Relaxed structures from a DFT study of TiCl4 adsorbed on GaN(0001), with three Cl for every four top Ga atoms

They can include metastable forms and reference structures, such as a clean host or a free molecule. Learned potentials proposed many of the starting structures, and made any amorphous part.

A slab (Cl13Ga48H9N48Ti), relaxed in r2SCAN+rVV10 with the first 57 atoms held:
119
Lattice="11.0056 0 0 -5.5028 9.5311 0 0 0 33" pbc="T T F"
H 1.829 0.009 5
H -0.906 1.589 5
H 1.829 3.167 5
H 7.332 3.187 5
H 4.597 4.766 5
H 7.332 6.345 5
H 1.829 6.364 5
H -0.906 7.943 5
H 1.829 9.522 5
N 7.339 0.003 6.02
N 4.586 1.589 5.954
N 10.085 1.589 6.02
N 1.836 3.18 6.02
N 7.339 3.174 6.02
N -0.917 4.766 5.954
N 4.582 4.766 6.02
N -3.667 6.357 6.02
N 1.836 6.351 6.02
N -0.921 7.943 6.02
N 4.586 7.943 5.954
N -3.667 9.528 6.02
Ga 3.708 0.068 6.603
Ga 0.917 1.589 6.639
Ga 6.341 1.589 6.603
Ga 3.708 3.109 6.603
Ga -1.795 3.245 6.603
Ga 0.838 4.766 6.603
Ga 6.42 4.766 6.639
Ga -1.795 6.286 6.603
Ga 3.708 6.422 6.603
Ga 0.917 7.943 6.639
Ga 6.341 7.943 6.603
Ga 3.708 9.463 6.603
N 3.668 0 8.56
N 9.171 0 8.56
N 0.917 1.589 8.56
N 6.42 1.589 8.56
N -1.834 3.177 8.56
N 3.668 3.177 8.56
N 0.917 4.766 8.56
N 6.42 4.766 8.56
N -1.834 6.354 8.56
N 3.668 6.354 8.56
N -4.586 7.943 8.56
N 0.917 7.943 8.56
Ga 1.834 0 9.198
Ga 7.337 0 9.198
Ga -0.917 1.589 9.198
Ga 4.586 1.589 9.198
Ga 1.834 3.177 9.198
Ga 7.337 3.177 9.198
Ga -0.917 4.766 9.198
Ga 4.586 4.766 9.198
Ga -3.668 6.354 9.198
Ga 1.834 6.354 9.198
Ga -0.917 7.943 9.198
Ga 4.586 7.943 9.198
N 1.842 0.001 11.146
N 7.312 0.018 11.129
N 4.576 1.579 11.144
N 10.086 1.581 11.145
N 1.829 3.184 11.145
N 7.363 3.199 11.149
N 4.593 4.731 11.147
N -0.904 4.762 11.144
N 1.861 6.367 11.128
N 7.305 6.367 11.148
N -0.918 7.912 11.129
N 4.582 7.956 11.144
Ga 9.138 0.001 11.781
Ga 0.918 1.589 11.782
Ga 6.411 1.626 11.775
Ga -1.804 3.178 11.819
Ga 3.655 3.15 11.82
Ga 0.935 4.794 11.779
Ga 6.42 4.766 11.819
Ga -1.863 6.328 11.772
Ga 3.705 6.341 11.77
Ga 0.919 7.943 11.752
Ga 6.403 7.968 11.821
Ga -1.819 9.502 11.779
N 9.066 0.015 13.727
N 0.919 1.589 13.709
N 6.392 1.674 13.704
N 0.983 4.85 13.724
N -1.896 6.29 13.7
N 3.755 6.329 13.697
N 0.92 7.943 13.679
N -1.794 9.431 13.725
N 3.631 3.105 13.79
N -1.751 3.18 13.791
N 6.421 4.767 13.77
N 6.373 8.011 13.795
Ga 7.226 0.042 14.338
Ga 1.926 6.431 14.332
Ga -0.894 7.826 14.326
Ga 1.867 0.043 14.398
Ga 4.568 1.499 14.444
Ga 10.11 1.538 14.397
Ga 1.781 3.186 14.398
Ga 7.383 3.204 14.407
Ga 4.587 4.71 14.407
Ga -0.832 4.798 14.436
Ga 7.291 6.381 14.411
Ga 4.511 7.996 14.44
Cl -0.517 6.586 16.235
Cl 2.841 7.365 16.242
Cl 6.003 0.333 16.259
Cl 10.463 0.34 16.304
Cl 2.773 0.958 16.295
Cl 0.574 3.505 16.308
Cl 7.824 3.225 16.531
Cl 4.394 4.327 16.536
Cl 7.084 6.759 16.541
Cl -1.842 4.922 19.313
Cl 1.492 6.11 19.337
Cl -1.231 8.426 19.291
Ti -0.534 6.499 20.027
Cl -0.554 6.518 22.198

A slab (Cl13Ga48H9N48Ti), relaxed in r2SCAN+rVV10 with the first 57 atoms held:
119
Lattice="11.0056 0 0 -5.5028 9.5311 0 0 0 33" pbc="T T F"
H 1.829 0.009 5
H -0.906 1.589 5
H 1.829 3.167 5
H 7.332 3.187 5
H 4.597 4.766 5
H 7.332 6.345 5
H 1.829 6.364 5
H -0.906 7.943 5
H 1.829 9.522 5
N 7.339 0.003 6.02
N 4.586 1.589 5.954
N 10.085 1.589 6.02
N 1.836 3.18 6.02
N 7.339 3.174 6.02
N -0.917 4.766 5.954
N 4.582 4.766 6.02
N -3.667 6.357 6.02
N 1.836 6.351 6.02
N -0.921 7.943 6.02
N 4.586 7.943 5.954
N -3.667 9.528 6.02
Ga 3.708 0.068 6.603
Ga 0.917 1.589 6.639
Ga 6.341 1.589 6.603
Ga 3.708 3.109 6.603
Ga -1.795 3.245 6.603
Ga 0.838 4.766 6.603
Ga 6.42 4.766 6.639
Ga -1.795 6.286 6.603
Ga 3.708 6.422 6.603
Ga 0.917 7.943 6.639
Ga 6.341 7.943 6.603
Ga 3.708 9.463 6.603
N 3.668 0 8.56
N 9.171 0 8.56
N 0.917 1.589 8.56
N 6.42 1.589 8.56
N -1.834 3.177 8.56
N 3.668 3.177 8.56
N 0.917 4.766 8.56
N 6.42 4.766 8.56
N -1.834 6.354 8.56
N 3.668 6.354 8.56
N -4.586 7.943 8.56
N 0.917 7.943 8.56
Ga 1.834 0 9.198
Ga 7.337 0 9.198
Ga -0.917 1.589 9.198
Ga 4.586 1.589 9.198
Ga 1.834 3.177 9.198
Ga 7.337 3.177 9.198
Ga -0.917 4.766 9.198
Ga 4.586 4.766 9.198
Ga -3.668 6.354 9.198
Ga 1.834 6.354 9.198
Ga -0.917 7.943 9.198
Ga 4.586 7.943 9.198
N 1.843 0.001 11.145
N 7.312 0.018 11.128
N 4.576 1.579 11.144
N 10.086 1.581 11.144
N 1.829 3.184 11.145
N 7.363 3.199 11.148
N 4.592 4.732 11.148
N -0.903 4.762 11.144
N 1.862 6.368 11.128
N 7.305 6.366 11.148
N -0.919 7.912 11.129
N 4.582 7.956 11.144
Ga 9.138 0.001 11.78
Ga 0.917 1.589 11.78
Ga 6.411 1.626 11.773
Ga -1.804 3.178 11.818
Ga 3.655 3.15 11.82
Ga 0.935 4.795 11.779
Ga 6.42 4.766 11.819
Ga -1.863 6.328 11.773
Ga 3.705 6.343 11.772
Ga 0.918 7.943 11.751
Ga 6.403 7.968 11.821
Ga -1.819 9.502 11.78
N 9.065 0.015 13.726
N 0.918 1.589 13.707
N 6.394 1.675 13.701
N 0.984 4.851 13.725
N -1.896 6.289 13.702
N 3.755 6.332 13.7
N 0.919 7.944 13.678
N -1.794 9.432 13.726
N 3.631 3.104 13.791
N -1.752 3.18 13.788
N 6.42 4.767 13.77
N 6.375 8.012 13.794
Ga 7.225 0.042 14.335
Ga 1.926 6.432 14.333
Ga -0.895 7.826 14.328
Ga 1.867 0.043 14.397
Ga 4.571 1.499 14.443
Ga 10.109 1.539 14.395
Ga 1.78 3.185 14.395
Ga 7.383 3.205 14.405
Ga 4.586 4.712 14.408
Ga -0.832 4.795 14.44
Ga 7.29 6.38 14.411
Ga 4.513 8 14.442
Cl -0.524 6.597 16.242
Cl 2.823 7.368 16.246
Cl 5.988 0.344 16.253
Cl 10.459 0.325 16.299
Cl 2.759 0.96 16.297
Cl 0.54 3.497 16.294
Cl 7.819 3.225 16.531
Cl 4.382 4.328 16.536
Cl 7.071 6.75 16.541
Cl 1.842 5.5 19.182
Cl -1.649 4.911 19.287
Cl -0.407 8.239 19.522
Ti -0.041 6.159 20.046
Cl 0.057 5.968 22.206

A slab (Cl13Ga48H9N48Ti), relaxed in r2SCAN+rVV10 with the first 57 atoms held:
119
Lattice="11.0056 0 0 -5.5028 9.5311 0 0 0 33" pbc="T T F"
H 1.829 0.009 5
H -0.906 1.589 5
H 1.829 3.167 5
H 7.332 3.187 5
H 4.597 4.766 5
H 7.332 6.345 5
H 1.829 6.364 5
H -0.906 7.943 5
H 1.829 9.522 5
N 7.339 0.003 6.02
N 4.586 1.589 5.954
N 10.085 1.589 6.02
N 1.836 3.18 6.02
N 7.339 3.174 6.02
N -0.917 4.766 5.954
N 4.582 4.766 6.02
N -3.667 6.357 6.02
N 1.836 6.351 6.02
N -0.921 7.943 6.02
N 4.586 7.943 5.954
N -3.667 9.528 6.02
Ga 3.708 0.068 6.603
Ga 0.917 1.589 6.639
Ga 6.341 1.589 6.603
Ga 3.708 3.109 6.603
Ga -1.795 3.245 6.603
Ga 0.838 4.766 6.603
Ga 6.42 4.766 6.639
Ga -1.795 6.286 6.603
Ga 3.708 6.422 6.603
Ga 0.917 7.943 6.639
Ga 6.341 7.943 6.603
Ga 3.708 9.463 6.603
N 3.668 0 8.56
N 9.171 0 8.56
N 0.917 1.589 8.56
N 6.42 1.589 8.56
N -1.834 3.177 8.56
N 3.668 3.177 8.56
N 0.917 4.766 8.56
N 6.42 4.766 8.56
N -1.834 6.354 8.56
N 3.668 6.354 8.56
N -4.586 7.943 8.56
N 0.917 7.943 8.56
Ga 1.834 0 9.198
Ga 7.337 0 9.198
Ga -0.917 1.589 9.198
Ga 4.586 1.589 9.198
Ga 1.834 3.177 9.198
Ga 7.337 3.177 9.198
Ga -0.917 4.766 9.198
Ga 4.586 4.766 9.198
Ga -3.668 6.354 9.198
Ga 1.834 6.354 9.198
Ga -0.917 7.943 9.198
Ga 4.586 7.943 9.198
N 1.842 0.002 11.145
N 7.312 0.017 11.128
N 4.576 1.579 11.144
N 10.085 1.581 11.145
N 1.829 3.184 11.145
N 7.364 3.2 11.148
N 4.592 4.731 11.148
N -0.904 4.763 11.144
N 1.862 6.368 11.128
N 7.304 6.366 11.148
N -0.919 7.912 11.128
N 4.582 7.956 11.144
Ga 9.138 0.001 11.779
Ga 0.917 1.589 11.782
Ga 6.412 1.627 11.772
Ga 3.655 3.15 11.82
Ga -1.804 3.179 11.82
Ga 0.935 4.794 11.779
Ga 6.42 4.766 11.819
Ga -1.863 6.328 11.772
Ga 3.706 6.342 11.772
Ga 0.917 7.943 11.752
Ga 6.403 7.968 11.82
Ga -1.818 9.502 11.779
N 9.066 0.014 13.724
N 0.917 1.589 13.709
N 6.397 1.677 13.7
N 0.982 4.851 13.724
N -1.899 6.291 13.7
N 3.756 6.33 13.7
N 0.917 7.943 13.68
N -1.793 9.433 13.724
N 3.631 3.103 13.792
N -1.751 3.182 13.792
N 6.42 4.766 13.771
N 6.374 8.013 13.792
Ga 7.226 0.041 14.332
Ga 1.926 6.43 14.332
Ga -0.897 7.826 14.332
Ga 1.868 0.043 14.397
Ga 4.574 1.498 14.439
Ga 10.108 1.538 14.397
Ga 1.781 3.186 14.397
Ga 7.385 3.206 14.41
Ga 4.587 4.71 14.41
Ga -0.832 4.801 14.439
Ga 7.288 6.381 14.41
Ga 4.513 7.999 14.439
Cl 5.978 0.349 16.245
Cl -0.54 6.592 16.246
Cl 2.816 7.358 16.245
Cl 10.439 0.333 16.305
Cl 2.747 0.932 16.305
Cl 0.571 3.502 16.305
Cl 7.824 3.225 16.537
Cl 4.383 4.32 16.537
Cl 7.052 6.752 16.537
Cl 1.403 5.953 19.321
Cl -1.042 8.532 19.322
Cl 2.413 9.359 19.316
Ti 0.926 7.949 20.042
Cl 0.93 7.954 22.212

A slab (Cl13Ga48H9N48Ti), relaxed in r2SCAN+rVV10 with the first 57 atoms held:
119
Lattice="11.0056 0 0 -5.5028 9.5311 0 0 0 33" pbc="T T F"
H 1.829 0.009 5
H -0.906 1.589 5
H 1.829 3.167 5
H 7.332 3.187 5
H 4.597 4.766 5
H 7.332 6.345 5
H 1.829 6.364 5
H -0.906 7.943 5
H 1.829 9.522 5
N 7.339 0.003 6.02
N 4.586 1.589 5.954
N 10.085 1.589 6.02
N 1.836 3.18 6.02
N 7.339 3.174 6.02
N -0.917 4.766 5.954
N 4.582 4.766 6.02
N -3.667 6.357 6.02
N 1.836 6.351 6.02
N -0.921 7.943 6.02
N 4.586 7.943 5.954
N -3.667 9.528 6.02
Ga 3.708 0.068 6.603
Ga 0.917 1.589 6.639
Ga 6.341 1.589 6.603
Ga 3.708 3.109 6.603
Ga -1.795 3.245 6.603
Ga 0.838 4.766 6.603
Ga 6.42 4.766 6.639
Ga -1.795 6.286 6.603
Ga 3.708 6.422 6.603
Ga 0.917 7.943 6.639
Ga 6.341 7.943 6.603
Ga 3.708 9.463 6.603
N 3.668 0 8.56
N 9.171 0 8.56
N 0.917 1.589 8.56
N 6.42 1.589 8.56
N -1.834 3.177 8.56
N 3.668 3.177 8.56
N 0.917 4.766 8.56
N 6.42 4.766 8.56
N -1.834 6.354 8.56
N 3.668 6.354 8.56
N -4.586 7.943 8.56
N 0.917 7.943 8.56
Ga 1.834 0 9.198
Ga 7.337 0 9.198
Ga -0.917 1.589 9.198
Ga 4.586 1.589 9.198
Ga 1.834 3.177 9.198
Ga 7.337 3.177 9.198
Ga -0.917 4.766 9.198
Ga 4.586 4.766 9.198
Ga -3.668 6.354 9.198
Ga 1.834 6.354 9.198
Ga -0.917 7.943 9.198
Ga 4.586 7.943 9.198
N 1.844 0.003 11.144
N 7.311 0.017 11.129
N 4.576 1.579 11.144
N 10.085 1.579 11.145
N 1.828 3.185 11.145
N 7.364 3.198 11.147
N 4.59 4.732 11.147
N -0.903 4.762 11.143
N 1.862 6.368 11.13
N 7.305 6.366 11.147
N -0.918 7.912 11.129
N 4.581 7.956 11.143
Ga 9.137 0 11.781
Ga 0.917 1.589 11.779
Ga 6.411 1.626 11.775
Ga -1.804 3.178 11.818
Ga 3.654 3.151 11.819
Ga 0.935 4.796 11.782
Ga 6.419 4.764 11.814
Ga -1.861 6.328 11.771
Ga 3.706 6.343 11.775
Ga 0.917 7.943 11.756
Ga -4.602 7.97 11.814
Ga -1.817 9.502 11.78
N 9.063 0.012 13.727
N 0.917 1.59 13.706
N 6.393 1.675 13.705
N 0.982 4.853 13.728
N -1.894 6.288 13.7
N 3.758 6.334 13.705
N 0.916 7.942 13.684
N -1.791 9.432 13.726
N 3.629 3.106 13.79
N -1.752 3.179 13.788
N 6.419 4.763 13.763
N -4.629 8.015 13.782
Ga 7.223 0.04 14.339
Ga 1.928 6.432 14.339
Ga -0.897 7.824 14.338
Ga 1.87 0.044 14.39
Ga 4.569 1.501 14.445
Ga 10.108 1.536 14.393
Ga 1.779 3.186 14.394
Ga 7.384 3.205 14.407
Ga 4.588 4.711 14.41
Ga -0.833 4.795 14.445
Ga 7.289 6.379 14.388
Ga 4.52 8.001 14.444
Cl 5.994 0.348 16.261
Cl 10.456 0.309 16.294
Cl 2.756 0.964 16.291
Cl 0.541 3.501 16.295
Cl -0.566 6.608 16.263
Cl 2.802 7.336 16.263
Cl 7.833 3.246 16.532
Cl 4.402 4.308 16.537
Cl 7.012 6.753 16.509
Cl -2.283 8.373 19.321
Cl 5.191 7.807 19.388
Cl 7.451 5.071 19.759
Ti -3.886 7.175 20.178
Cl -3.892 7.467 22.329
